Relaxed structures from a DFT study of a Ge vacancy near the interface of SiO2 on Si0.75Ge0.25(001) strained to Si

They can include metastable forms and reference structures, such as a clean host or a free molecule. Learned potentials proposed many of the starting structures, and made any amorphous part.

A periodic cell (Ge19H6O69Si113, charge -1, net moment 1 μB), relaxed in r2SCAN:
207
Lattice="10.8886 0 0 0 10.8886 0 0.5327 0.1803 30.2467" pbc="T T T"
O 2.791 8.222 0.182
O 8.296 2.735 0.275
Si 1.634 7.123 0.631
Si 4.378 4.135 0.672
Si 3.912 9.347 0.662
Si 1.256 1.325 0.752
Si 7.221 1.591 0.801
Si 7.424 7.428 0.809
Si 9.126 9.145 0.797
Si 9.408 3.809 0.87
Si 2.776 5.434 1.889
Si 2.804 0.076 1.999
Si 8.29 5.56 2.001
Si 0.074 8.226 2.005
Si 5.552 8.253 2.001
Si 5.658 2.802 2.092
Si 8.26 10.887 2.148
Si 10.888 2.635 2.224
Si 4.182 6.795 3.291
Si 4.179 1.448 3.363
Si 1.439 4.106 3.382
Si 6.971 4.188 3.438
Si 9.663 6.843 3.419
Si 1.448 9.585 3.369
Si 6.816 9.611 3.482
Si 9.567 1.322 3.583
Si 2.849 8.195 4.672
Si 2.841 2.799 4.754
Ge 10.938 5.436 4.846
Ge 5.507 5.477 4.794
Si 8.259 8.217 4.76
Ge 5.482 0.117 4.868
Si 8.269 2.81 4.852
Ge 0.097 10.849 4.866
Ge 1.508 6.865 6.146
Si 4.126 9.535 6.148
Ge 1.474 1.432 6.18
Si 4.171 4.098 6.209
Ge 6.93 6.851 6.209
Si 9.578 9.52 6.22
Ge 6.878 1.54 6.306
Si 9.53 4.123 6.321
Si 5.525 8.235 7.535
Si 10.975 8.171 7.54
Si 2.81 10.887 7.534
Si 8.26 0.051 7.576
Si 10.966 2.768 7.589
Si 2.848 5.474 7.56
Si 5.518 2.921 7.754
Si 8.102 5.427 7.759
Si 4.162 1.373 8.864
Si 9.559 1.455 8.949
Si 1.515 4.068 8.909
Si 4.222 6.841 8.881
Si 9.636 6.802 8.884
Si 1.447 9.534 8.884
Si 6.923 9.543 8.908
Si 6.531 4.389 9.492
Si 8.298 8.154 10.23
Si 2.898 2.726 10.272
Ge 10.997 5.4 10.266
Si 2.86 8.196 10.256
Ge 5.528 10.917 10.264
Ge 10.96 10.898 10.295
Si 8.193 2.839 10.366
Si 4.512 4.042 11.371
Ge 6.929 6.557 11.364
Ge 1.573 6.746 11.643
Si 9.63 9.439 11.626
Ge 1.566 1.339 11.664
Ge 6.93 1.356 11.735
Si 9.692 4.04 11.724
Si 4.208 9.521 11.658
Si 5.64 8.082 12.816
Si 3.115 5.356 12.859
Si 11.095 2.685 13.036
Si 8.341 5.44 13.019
Si 10.989 8.066 12.97
Si 8.281 10.764 12.985
Si 5.546 2.762 13.096
Si 2.9 10.861 13.107
Si 9.651 1.257 14.237
Si 1.702 4.031 14.281
Si 4.334 6.832 14.266
Si 1.459 9.395 14.284
Si 6.914 9.406 14.329
Si 7.01 4.108 14.428
Si 9.681 6.765 14.438
Si 4.226 1.381 14.518
Si 2.869 8.098 15.62
Si 10.937 10.709 15.565
Si 8.398 2.636 15.652
Ge 0.305 5.377 15.681
Ge 5.806 5.703 15.782
Si 8.305 8.163 15.766
Ge 5.638 10.844 15.812
Si 3.085 2.939 15.902
O 1.107 0.818 16.324
Si 10.136 3.612 16.869
Si 4.254 4.576 17.04
Si 4.014 9.558 17.019
Si 9.436 9.716 17.047
Si 7.332 1.127 17.092
Si 1.86 6.535 17.055
Si 0.835 1.994 17.402
O 2.341 2.615 17.395
Ge 6.967 7.132 17.471
O 3.067 5.571 17.616
O 8.406 10.88 17.613
H 3.07 10.48 17.711
H 9.745 4.063 18.219
O 5.07 3.979 18.324
O 6.815 1.97 18.402
O 1.123 7.18 18.365
O 10.01 8.935 18.381
Si 5.372 8.535 18.574
O 0.33 1.263 18.76
Si 6.364 3.375 19.068
O 7.61 4.423 19.137
Si 10.665 7.645 19.117
O 9.624 6.391 19.185
Si 8.042 5.991 19.352
O 5.949 9.839 19.427
O 4.771 7.525 19.74
Si 10.934 1.253 20.341
O 5.884 3.086 20.574
O 11.089 8.129 20.609
O 9.345 1.196 20.719
O 0.687 2.604 20.925
O 7.763 6.303 20.945
Si 5.648 10.409 20.916
O 0.707 10.777 20.938
O 4.651 0.789 20.984
O 3.284 2.995 21.201
Si 4.58 7.672 21.345
Si 4.735 2.347 21.425
O 7.042 10.907 21.544
Si 10.939 9.428 21.557
O 1.603 4.971 21.651
O 3.058 7.27 21.719
Si 8.602 0.243 21.812
Si 1.816 3.352 21.792
O 4.945 9.203 21.754
O 9.351 9.695 21.788
O 5.542 6.684 22.182
Si 7.037 6.114 22.385
Si 2.344 6.088 22.559
O 6.992 4.559 22.859
O 5.214 2.535 22.966
O 0.757 9.163 22.979
O 8.754 0.909 23.273
O 1.599 2.813 23.299
O 3.484 5.264 23.364
O 7.733 6.967 23.581
O 1.35 6.716 23.663
Si 6.207 3.501 23.81
H 2.033 3.245 24.042
Si 0.661 8.085 24.173
O 10.024 7.756 24.519
O 7.22 2.556 24.638
Si 8.101 1.202 24.714
O 5.343 4.345 24.893
Si 3.934 5.126 24.899
Si 8.576 7.23 24.939
O 7.185 10.815 25.164
O 1.37 8.673 25.483
O 2.753 4.233 25.573
O 4.074 6.583 25.57
O 9.329 1.46 25.735
O 8.701 5.83 25.762
O 7.931 8.376 25.899
O 5.419 8.86 25.981
H 2.823 10.632 26.146
Si 6.872 9.576 26.172
O 0.747 2.727 26.402
Si 4.531 7.68 26.674
Si 2.124 9.458 26.679
Si 10.144 2.259 26.874
Si 2.025 3.599 26.871
O 9.33 3.627 27.22
Si 8.949 5.209 27.24
O 3.216 8.401 27.29
O 3.101 2.644 27.603
O 5.271 4.182 27.674
O 6.918 10.21 27.67
O 1.613 4.813 27.844
O 5.387 6.863 27.79
O 1.048 9.956 27.785
O 10.167 6.048 27.933
O 5.358 1.471 27.993
O 10.33 1.209 28.098
O 7.585 5.387 28.083
Si 4.556 2.845 28.279
Si 6.002 5.473 28.363
Si 6.14 0.256 28.748
Si 0.557 5.559 28.816
Si 11.01 10.8 28.817
O 1.353 6.766 29.537
O 9.902 9.804 29.462
H 7.657 7.389 29.619
O 5.086 10.214 29.554
O 7.201 0.962 29.733
O 4.411 3.142 29.863
O 10.88 4.485 29.872
O 5.734 5.394 29.964
O 0.988 0.404 30.08
H 2.316 2.5 30.058

A periodic cell (Ge19H6O69Si113, charge -1, net moment 1 μB), relaxed in r2SCAN:
207
Lattice="10.8886 0 0 0 10.8886 0 0.5327 0.1803 30.2467" pbc="T T T"
O 2.821 8.208 0.158
O 8.335 2.718 0.255
Si 1.665 7.111 0.609
Si 3.942 9.328 0.646
Si 1.29 1.292 0.727
Si 4.414 4.128 0.651
Si 7.257 1.575 0.776
Si 7.458 7.387 0.781
Si 9.149 9.112 0.761
Si 9.447 3.788 0.852
Si 2.822 5.426 1.857
Si 2.832 0.048 1.987
Si 8.33 5.532 1.987
Si 0.102 8.21 1.979
Si 5.585 8.217 1.963
Si 5.691 2.781 2.065
Si 8.296 10.858 2.107
Si 0.052 2.618 2.193
Si 4.222 1.418 3.339
Si 1.512 4.082 3.331
Si 4.207 6.787 3.278
Si 7.008 4.157 3.417
Si 9.711 6.814 3.396
Si 1.472 9.561 3.358
Si 6.857 9.567 3.43
Si 9.617 1.283 3.533
Si 2.884 2.772 4.728
Si 2.866 8.181 4.673
Si 8.301 8.195 4.726
Ge 5.516 0.049 4.811
Si 8.318 2.756 4.8
Ge 0.161 5.421 4.781
Ge 5.541 5.458 4.759
Ge 0.128 10.828 4.858
Si 4.15 9.522 6.144
Ge 1.525 1.404 6.166
Ge 6.936 1.429 6.219
Si 4.199 4.09 6.176
Si 9.681 4.058 6.185
Ge 1.546 6.844 6.17
Ge 6.95 6.849 6.163
Si 9.612 9.483 6.209
Si 8.319 5.419 7.519
Si 5.528 8.214 7.522
Si 0.138 2.729 7.583
Si 5.563 2.802 7.592
Si 2.904 5.465 7.578
Si 10.986 8.154 7.564
Si 2.845 10.888 7.555
Si 8.291 10.876 7.576
Si 4.191 1.406 8.888
Si 9.638 1.369 8.936
Si 1.534 4.08 8.912
Si 6.937 4.168 8.949
Si 4.275 6.825 8.949
Si 9.601 6.803 8.908
Si 1.471 9.52 8.905
Si 6.922 9.496 8.913
Si 2.948 2.806 10.303
Si 8.287 2.767 10.286
Ge 10.997 5.418 10.265
Si 8.041 7.926 10.284
Si 2.866 8.192 10.265
Ge 10.944 10.811 10.326
Ge 5.535 10.908 10.261
Ge 5.92 5.809 10.439
Ge 1.545 1.377 11.646
Si 4.37 4.216 11.629
Si 9.467 9.343 11.589
Ge 6.895 1.418 11.703
Si 9.613 4.114 11.696
Ge 1.52 6.795 11.673
Si 4.22 9.518 11.67
Si 11.034 2.731 13.039
Si 2.951 5.432 13.04
Si 5.642 8.143 12.962
Si 10.907 8.098 12.983
Si 8.222 10.791 12.961
Si 5.54 2.819 13.134
Si 8.273 5.489 13.1
Si 2.879 10.889 13.121
Si 9.608 1.272 14.218
Si 1.413 9.422 14.285
Si 1.576 4.062 14.379
Si 4.29 6.886 14.356
Si 6.879 9.499 14.406
Si 4.198 1.429 14.531
Si 6.985 4.139 14.498
Si 9.638 6.792 14.489
Si 10.9 10.746 15.568
Si 8.383 2.635 15.681
Si 2.805 8.154 15.681
Ge 11.108 5.407 15.798
Ge 5.769 5.732 15.847
Si 8.277 8.218 15.804
Si 3.034 2.973 15.93
Ge 5.588 10.919 15.883
O 1.071 0.875 16.3
Si 10.082 3.614 16.955
Si 7.31 1.158 17.144
Si 4.21 4.599 17.084
Si 1.822 6.57 17.116
Si 3.957 9.617 17.071
Si 9.421 9.755 17.087
Si 0.813 2.007 17.428
O 2.323 2.618 17.432
Ge 6.936 7.184 17.498
O 3.031 5.601 17.662
O 8.378 10.903 17.661
H 3.033 10.536 17.794
H 9.646 3.983 18.315
O 5.012 3.971 18.362
O 1.113 7.212 18.441
O 10.008 8.977 18.418
O 6.817 2.013 18.452
Si 5.336 8.573 18.597
O 11.213 1.225 18.765
Si 6.327 3.41 19.104
O 7.549 4.484 19.156
O 9.595 6.425 19.193
Si 10.639 7.678 19.16
Si 8.009 6.041 19.373
O 5.928 9.867 19.453
O 4.75 7.551 19.76
Si 10.926 1.252 20.347
O 5.862 3.116 20.613
O 9.337 1.2 20.72
O 11.046 8.144 20.661
O 0.677 2.618 20.901
Si 5.638 10.425 20.947
O 4.643 0.805 21.022
O 7.755 6.341 20.971
O 0.701 10.791 20.971
O 3.267 2.999 21.24
Si 4.567 7.687 21.365
Si 4.722 2.362 21.463
O 1.591 4.986 21.636
Si 10.931 9.45 21.604
O 7.037 10.918 21.567
O 3.043 7.289 21.732
Si 8.595 0.271 21.834
Si 1.788 3.366 21.791
O 4.94 9.215 21.783
O 9.35 9.727 21.856
O 5.523 6.688 22.194
Si 7.021 6.128 22.402
Si 2.332 6.093 22.555
O 6.994 4.571 22.872
O 5.211 2.546 23.001
O 0.779 9.179 23.01
O 8.74 0.976 23.275
O 1.533 2.842 23.297
O 3.474 5.265 23.352
O 7.706 6.984 23.601
O 1.339 6.709 23.665
Si 6.208 3.518 23.832
H 1.986 3.255 24.039
Si 0.663 8.08 24.184
O 10.018 7.764 24.496
Si 8.095 1.222 24.727
O 7.212 2.578 24.68
O 5.344 4.38 24.899
Si 3.923 5.137 24.888
Si 8.58 7.235 24.939
O 7.191 10.817 25.15
O 1.364 8.636 25.512
O 2.751 4.225 25.551
O 4.046 6.594 25.563
O 9.328 1.453 25.748
O 8.724 5.829 25.749
O 7.952 8.381 25.908
O 5.436 8.85 25.956
H 2.826 10.616 26.092
Si 6.882 9.576 26.158
O 0.761 2.709 26.396
Si 4.542 7.681 26.659
Si 2.14 9.456 26.669
Si 10.157 2.252 26.877
Si 2.037 3.588 26.855
O 9.354 3.626 27.214
Si 8.972 5.207 27.227
O 3.245 8.419 27.291
O 3.122 2.639 27.58
O 5.291 4.175 27.656
O 6.927 10.206 27.655
O 1.631 4.806 27.824
O 5.402 6.854 27.765
O 1.083 9.977 27.778
O 10.188 6.048 27.922
O 5.373 1.467 27.978
O 10.346 1.207 28.105
O 7.604 5.383 28.061
Si 4.572 2.842 28.261
Si 6.022 5.467 28.339
Si 6.157 0.254 28.733
Si 0.581 5.554 28.798
Si 11.022 10.788 28.811
O 9.917 9.769 29.424
O 1.382 6.759 29.515
O 5.107 10.214 29.544
H 7.707 7.336 29.591
O 7.228 0.96 29.705
O 4.426 3.142 29.845
O 10.91 4.477 29.853
O 5.768 5.385 29.941
H 2.352 2.426 29.996
O 0.974 0.368 30.1

A periodic cell (Ge19H6O69Si113, charge -1, net moment 1 μB), relaxed in r2SCAN:
207
Lattice="10.8886 0 0 0 10.8886 0 0.5327 0.1803 30.2467" pbc="T T T"
O 2.822 8.197 0.144
O 8.319 2.723 0.238
Si 4.407 4.123 0.648
Si 1.662 7.107 0.599
Si 3.938 9.322 0.632
Si 1.284 1.287 0.719
Si 7.249 1.576 0.765
Si 9.437 3.787 0.837
Si 7.454 7.387 0.775
Si 9.147 9.114 0.759
Si 2.811 5.421 1.854
Si 2.827 0.04 1.974
Si 8.326 5.531 1.978
Si 0.105 8.21 1.97
Si 5.581 8.216 1.954
Si 5.684 2.775 2.062
Si 8.293 10.866 2.099
Si 10.925 2.612 2.179
Si 4.214 1.402 3.328
Si 1.488 4.075 3.321
Si 4.202 6.785 3.269
Si 7.003 4.154 3.409
Si 9.713 6.815 3.381
Si 1.471 9.56 3.355
Si 6.854 9.575 3.416
Si 9.611 1.285 3.534
Si 2.857 2.748 4.699
Ge 5.535 5.455 4.75
Si 2.867 8.18 4.674
Si 8.315 8.213 4.7
Ge 5.51 0.039 4.813
Si 8.312 2.76 4.805
Ge 0.138 5.416 4.783
Ge 0.125 10.827 4.856
Si 4.168 4.064 6.125
Ge 6.966 6.869 6.116
Ge 1.513 1.397 6.175
Ge 6.932 1.427 6.216
Si 9.654 4.066 6.211
Ge 1.536 6.842 6.156
Si 4.153 9.508 6.159
Si 9.615 9.489 6.213
Si 2.9 5.44 7.542
Si 8.262 5.446 7.535
Si 5.551 8.173 7.525
Si 11.02 2.742 7.594
Si 5.533 2.809 7.567
Si 10.995 8.15 7.567
Si 2.854 10.884 7.564
Si 8.283 10.883 7.586
Si 4.19 1.417 8.897
Si 9.586 1.427 8.937
Si 1.552 4.076 8.921
Si 6.694 4.353 8.921
Si 4.446 6.602 8.887
Si 9.614 6.793 8.909
Si 1.528 9.468 8.905
Si 6.915 9.495 8.922
Si 3.002 2.854 10.332
Si 8.158 2.893 10.288
Ge 11.002 5.404 10.271
Si 8.158 8.022 10.293
Si 2.988 8.066 10.259
Ge 5.526 10.908 10.27
Ge 10.99 10.854 10.319
Ge 6.667 6.486 11.589
Si 9.541 9.411 11.615
Ge 1.583 1.41 11.651
Ge 6.879 1.439 11.705
Si 9.629 4.083 11.708
Si 4.472 4.288 11.652
Ge 1.547 6.773 11.67
Si 4.192 9.527 11.68
Si 11.044 2.719 13.022
Si 10.942 8.099 12.983
Si 5.589 8.17 12.966
Si 8.229 10.82 12.963
Si 2.971 5.426 13.057
Si 8.292 5.454 13.081
Si 2.87 10.897 13.109
Si 5.535 2.821 13.163
Si 9.618 1.283 14.228
Si 1.421 9.433 14.293
Si 1.579 4.054 14.378
Si 4.263 6.911 14.386
Si 6.882 9.504 14.395
Si 4.196 1.419 14.54
Si 7.005 4.121 14.516
Si 9.643 6.791 14.471
Si 10.899 10.747 15.57
Si 8.395 2.637 15.702
Si 2.797 8.175 15.71
Ge 11.107 5.412 15.785
Ge 5.774 5.735 15.834
Si 8.281 8.215 15.787
Si 3.035 2.964 15.927
Ge 5.596 10.91 15.879
O 1.074 0.87 16.305
Si 10.099 3.62 16.963
Si 7.312 1.15 17.142
Si 4.213 4.597 17.069
Si 1.818 6.569 17.112
Si 3.965 9.629 17.089
Si 9.422 9.746 17.08
Si 0.821 2.005 17.431
O 2.332 2.612 17.436
Ge 6.939 7.181 17.486
O 3.033 5.6 17.645
O 8.377 10.891 17.659
H 3.062 10.562 17.82
O 5.014 3.968 18.348
H 9.674 3.992 18.327
O 6.811 2.003 18.449
O 1.11 7.191 18.446
O 10.01 8.964 18.406
Si 5.348 8.57 18.598
O 11.212 1.223 18.765
Si 6.324 3.404 19.094
O 7.549 4.475 19.145
O 9.591 6.417 19.195
Si 10.637 7.667 19.157
Si 8.005 6.034 19.362
O 5.946 9.858 19.459
O 4.762 7.545 19.76
Si 10.92 1.249 20.345
O 5.854 3.118 20.603
O 9.329 1.193 20.715
O 11.041 8.14 20.657
O 0.666 2.615 20.904
Si 5.638 10.422 20.947
O 4.643 0.802 21.011
O 7.741 6.335 20.959
O 0.695 10.787 20.97
O 3.259 2.989 21.232
Si 4.567 7.685 21.363
Si 4.717 2.359 21.453
O 1.59 4.982 21.63
Si 10.925 9.445 21.599
O 7.031 10.918 21.58
O 3.042 7.284 21.725
Si 8.591 0.267 21.832
Si 1.783 3.361 21.787
O 4.932 9.214 21.781
O 9.343 9.721 21.851
O 5.521 6.69 22.202
Si 7.019 6.125 22.396
Si 2.33 6.089 22.547
O 6.991 4.567 22.865
O 5.204 2.545 22.992
O 0.77 9.175 23.006
O 8.746 0.972 23.273
O 1.531 2.84 23.295
O 3.471 5.262 23.347
O 7.716 6.977 23.59
O 1.335 6.704 23.656
Si 6.204 3.514 23.823
H 1.988 3.253 24.034
Si 0.662 8.075 24.179
O 10.021 7.757 24.508
Si 8.093 1.218 24.721
O 7.207 2.572 24.67
O 5.343 4.376 24.893
Si 3.921 5.132 24.883
Si 8.578 7.228 24.935
O 7.189 10.812 25.142
O 2.751 4.218 25.546
O 1.375 8.633 25.5
O 4.042 6.587 25.562
O 9.321 1.451 25.746
O 8.714 5.822 25.746
O 7.944 8.374 25.901
O 5.43 8.847 25.95
Si 6.878 9.571 26.149
H 2.826 10.617 26.098
O 0.756 2.707 26.391
Si 4.538 7.677 26.655
Si 2.139 9.452 26.664
Si 2.033 3.585 26.849
Si 10.152 2.249 26.873
O 9.35 3.623 27.214
Si 8.965 5.203 27.223
O 3.242 8.415 27.29
O 3.113 2.636 27.58
O 6.923 10.203 27.646
O 5.283 4.173 27.653
O 1.626 4.806 27.814
O 5.4 6.853 27.762
O 1.072 9.965 27.769
O 10.18 6.046 27.916
O 5.368 1.465 27.97
O 10.343 1.202 28.101
O 7.599 5.377 28.062
Si 4.566 2.839 28.257
Si 6.016 5.464 28.337
Si 6.151 0.251 28.723
Si 0.575 5.552 28.788
Si 11.018 10.782 28.802
O 9.912 9.767 29.421
O 1.374 6.756 29.508
O 5.1 10.21 29.532
H 7.707 7.341 29.583
O 7.221 0.954 29.699
O 4.423 3.135 29.842
O 10.907 4.472 29.842
O 5.759 5.383 29.94
H 2.346 2.427 29.992
O 0.978 0.361 30.087

A periodic cell (Ge19H6O69Si113), relaxed in r2SCAN:
207
Lattice="10.8886 0 0 0 10.8886 0 0.5327 0.1803 30.2467" pbc="T T T"
O 2.823 8.201 0.143
O 8.328 2.721 0.236
Si 4.41 4.128 0.636
Si 1.663 7.109 0.587
Si 3.941 9.324 0.622
Si 1.285 1.283 0.705
Si 9.146 9.109 0.746
Si 7.255 1.575 0.753
Si 9.445 3.786 0.829
Si 7.454 7.381 0.766
Si 2.817 5.426 1.844
Si 5.582 8.215 1.943
Si 2.831 0.043 1.964
Si 5.691 2.777 2.049
Si 8.329 5.527 1.971
Si 0.105 8.211 1.96
Si 8.297 10.863 2.088
Si 0.049 2.614 2.17
Si 4.219 1.408 3.313
Si 1.5 4.078 3.308
Si 4.203 6.789 3.262
Si 1.471 9.564 3.341
Si 7.009 4.151 3.403
Si 9.715 6.814 3.369
Si 6.858 9.57 3.401
Si 9.621 1.282 3.517
Si 2.869 2.756 4.691
Ge 5.539 5.456 4.737
Si 2.866 8.189 4.665
Si 8.315 8.209 4.689
Ge 5.513 0.039 4.791
Si 8.326 2.753 4.793
Ge 0.147 5.417 4.762
Ge 0.13 10.828 4.848
Si 4.18 4.072 6.121
Ge 1.531 6.848 6.141
Ge 6.965 6.866 6.108
Si 4.151 9.524 6.143
Ge 1.523 1.402 6.159
Ge 6.944 1.411 6.194
Si 9.68 4.059 6.189
Si 9.616 9.486 6.197
Si 5.55 2.795 7.541
Si 8.287 5.438 7.502
Si 2.898 5.454 7.528
Si 5.546 8.187 7.502
Si 0.152 2.741 7.59
Si 10.99 8.154 7.56
Si 2.858 10.9 7.56
Si 8.291 10.871 7.579
Si 4.21 1.431 8.894
Si 9.605 1.415 8.919
Si 1.565 4.096 8.917
Si 6.784 4.278 8.875
Si 4.39 6.675 8.869
Si 9.612 6.778 8.9
Si 1.52 9.483 8.887
Si 6.9 9.492 8.914
Si 3.067 2.92 10.316
Si 8.193 2.861 10.278
Ge 11.005 5.407 10.276
Si 8.106 7.969 10.267
Si 2.959 8.097 10.253
Ge 5.528 10.911 10.274
Ge 10.995 10.856 10.306
Si 9.516 9.388 11.615
Ge 1.612 1.444 11.651
Ge 6.889 1.438 11.702
Si 9.639 4.068 11.701
Ge 6.604 6.442 11.706
Ge 1.539 6.788 11.67
Si 4.172 9.543 11.674
Si 4.551 4.389 11.759
Si 11.051 2.719 13.026
Si 10.931 8.1 12.987
Si 5.52 8.178 13
Si 8.227 10.815 12.964
Si 8.289 5.39 13.11
Si 2.958 5.476 13.098
Si 2.865 10.907 13.113
Si 5.58 2.822 13.194
Si 9.621 1.279 14.228
Si 1.408 9.442 14.295
Si 1.583 4.048 14.385
Si 6.89 9.491 14.392
Si 4.194 1.423 14.537
Si 9.628 6.793 14.468
Si 4.235 6.932 14.453
Si 7.014 4.105 14.581
Si 10.894 10.751 15.58
Si 8.42 2.622 15.729
Si 2.77 8.208 15.748
Ge 11.099 5.412 15.78
Si 8.274 8.207 15.797
Si 3.042 2.964 15.936
Ge 5.773 5.745 15.863
Ge 5.597 10.906 15.868
O 1.075 0.879 16.297
Si 10.117 3.619 16.98
Si 7.313 1.139 17.149
Si 4.206 4.6 17.085
Si 1.8 6.578 17.125
Si 3.963 9.657 17.107
Si 9.422 9.741 17.091
Si 0.833 1.998 17.445
O 2.347 2.6 17.439
Ge 6.936 7.186 17.509
O 3.014 5.599 17.633
O 8.364 10.873 17.667
H 3.084 10.615 17.833
H 9.685 4.007 18.335
O 6.786 1.999 18.434
O 5.002 3.973 18.363
O 10.008 8.951 18.407
O 1.098 7.177 18.464
Si 5.343 8.582 18.612
O 11.213 1.204 18.762
Si 6.315 3.398 19.102
O 7.545 4.466 19.132
O 9.581 6.408 19.193
Si 10.626 7.659 19.177
Si 8 6.02 19.377
O 5.945 9.867 19.464
O 4.748 7.552 19.756
Si 10.925 1.241 20.349
O 5.858 3.106 20.609
O 9.333 1.189 20.712
O 11.024 8.136 20.671
O 0.677 2.612 20.884
O 4.639 0.8 21.018
O 7.737 6.321 20.965
Si 5.639 10.424 20.96
O 0.698 10.779 20.971
O 3.263 2.994 21.232
Si 4.559 7.683 21.366
Si 4.715 2.356 21.465
O 1.586 4.981 21.625
Si 10.924 9.445 21.616
O 7.034 10.92 21.582
O 3.034 7.283 21.721
Si 8.593 0.273 21.841
Si 1.784 3.361 21.783
O 4.935 9.209 21.783
O 9.345 9.728 21.869
O 5.515 6.679 22.189
Si 7.01 6.116 22.404
Si 2.326 6.086 22.548
O 6.986 4.559 22.868
O 5.204 2.54 23.001
O 0.779 9.171 23.015
O 8.746 0.992 23.273
O 1.522 2.834 23.285
O 3.47 5.259 23.342
O 7.7 6.976 23.593
O 1.335 6.699 23.66
Si 6.201 3.511 23.834
H 1.977 3.241 24.03
Si 0.658 8.068 24.185
O 10.012 7.751 24.489
Si 8.092 1.22 24.725
O 7.203 2.572 24.684
O 5.339 4.38 24.896
Si 3.916 5.133 24.88
Si 8.574 7.225 24.933
O 7.191 10.807 25.132
O 2.747 4.213 25.539
O 1.355 8.618 25.517
O 4.034 6.588 25.559
O 8.714 5.819 25.743
O 9.318 1.445 25.754
O 7.946 8.371 25.902
O 5.431 8.845 25.939
Si 6.878 9.568 26.141
H 2.815 10.61 26.074
O 0.754 2.702 26.389
Si 4.537 7.679 26.648
Si 2.137 9.45 26.66
Si 2.03 3.583 26.843
Si 10.152 2.248 26.874
O 9.353 3.623 27.219
Si 8.964 5.202 27.22
O 3.245 8.421 27.288
O 3.111 2.637 27.579
O 6.921 10.204 27.638
O 5.28 4.176 27.652
O 1.625 4.807 27.807
O 5.4 6.857 27.756
O 1.084 9.975 27.775
O 10.177 6.048 27.917
O 5.369 1.47 27.97
O 10.345 1.207 28.108
O 7.599 5.377 28.06
Si 4.564 2.842 28.252
Si 6.016 5.468 28.328
Si 6.154 0.253 28.712
Si 0.576 5.554 28.778
Si 11.017 10.782 28.8
O 9.91 9.76 29.412
O 1.377 6.759 29.501
O 5.104 10.214 29.53
H 7.706 7.33 29.576
O 7.226 0.95 29.694
O 4.419 3.138 29.841
O 10.918 4.479 29.845
O 5.761 5.389 29.935
H 2.343 2.41 29.965
O 0.96 0.35 30.105
